Relaxed point defects in MgNi3O4 (Pm-3m)

Each is one defect in a periodic cell, named by the atoms that it adds and removes. Nearby atoms may have rearranged, and its site needn't be the most stable one. Unless it was free, the lattice is the bulk crystal's, which may come from another functional.

One O vacancy (Mg12Ni36O47), relaxed in r2SCAN+U:
95
Lattice="-4.1795 -8.3651 -4.1795 4.1825 -4.1885 8.368 -12.5536 12.5595 -8.368" pbc="T T T"
O -14.64 2.115 -10.455
Ni -14.657 4.28 -10.472
Ni -14.628 8.289 -10.443
Ni -14.641 2.109 -8.37
O -12.55 2.102 -8.364
Mg -12.553 4.193 -8.367
O -12.555 6.289 -8.371
Mg -12.547 8.381 -8.361
O -12.553 10.468 -8.367
O -8.363 -4.178 -6.274
O -10.455 -2.086 -6.273
Ni -8.358 -2.087 -6.281
Ni -10.458 0.01 -6.271
O -8.366 0.005 -6.273
Ni -12.545 2.099 -6.271
O -10.459 2.097 -6.26
Ni -8.374 2.097 -6.265
O -12.551 4.191 -6.273
Ni -10.46 4.182 -6.266
O -10.462 6.278 -6.272
Ni -10.459 8.376 -6.273
Ni -6.271 -6.272 -4.176
Mg -8.363 -4.178 -4.179
O -6.27 -4.181 -4.181
Ni -10.456 -2.084 -4.175
O -8.366 -2.084 -4.182
Ni -6.274 -2.088 -4.184
O -10.464 0.011 -4.176
Mg -8.368 0.007 -4.179
O -6.277 0.004 -4.181
O -8.382 2.096 -4.165
Ni -6.283 2.096 -4.175
O -10.46 4.173 -4.166
Mg -8.371 4.186 -4.181
O -6.276 4.188 -4.183
Ni -10.461 6.273 -4.176
O -8.369 6.277 -4.183
O -10.462 8.373 -4.183
Mg -8.369 8.372 -4.186
Ni -10.475 2.082 -4.094
O -4.177 -8.359 -2.093
O -6.265 -6.274 -2.088
Ni -4.1 -6.288 -2.104
O -8.365 -4.178 -2.088
Ni -6.267 -4.188 -2.089
O -4.167 -4.198 -2.089
Ni -8.372 -2.08 -2.088
O -6.275 -2.089 -2.089
Ni -4.176 -2.098 -2.09
O -8.382 0.02 -2.089
Ni -6.283 0.009 -2.089
O -4.185 0 -2.09
Ni -8.448 2.111 -2.074
O -6.285 2.095 -2.09
Ni -4.187 2.094 -2.092
O -8.372 4.182 -2.086
Ni -6.277 4.182 -2.091
Ni -8.374 6.276 -2.093
O -8.371 8.37 -2.094
Ni -2.075 -6.26 -0.084
Mg -4.179 -8.364 0.003
O -2.089 -8.35 -0.013
Ni -6.266 -6.274 -0.003
O -4.167 -6.275 -0.013
O -6.272 -4.183 0.003
Mg -4.181 -4.185 0.001
O -2.085 -4.188 -0.003
Ni -6.275 -2.09 0.006
O -4.183 -2.094 0.004
Ni -2.093 -2.094 -0.003
O -6.279 0.002 0.003
Mg -4.186 0 0.001
O -2.093 0 -0.001
Ni -6.278 2.094 -0.002
O -4.185 2.093 0.001
O -6.276 4.187 0.002
O -2.087 -10.456 2.094
Ni -2.089 -8.36 2.088
O -2.09 -6.275 2.082
Ni -0.003 -6.277 2.093
Ni -2.091 -4.188 2.093
O 0.002 -4.183 2.095
O -2.094 -2.092 2.095
Ni 0.005 -2.089 2.094
O -4.186 -0.001 2.096
Ni -2.092 0.004 2.092
Ni -4.183 2.093 2.093
O 0.006 -10.467 4.192
Mg 0.004 -8.371 4.189
O 0 -6.28 4.186
Mg 0 -4.185 4.187
O -0.001 -2.09 4.184
O 2.091 -6.292 6.278
Ni 2.089 -4.189 6.274
Mg 4.177 -4.194 8.362
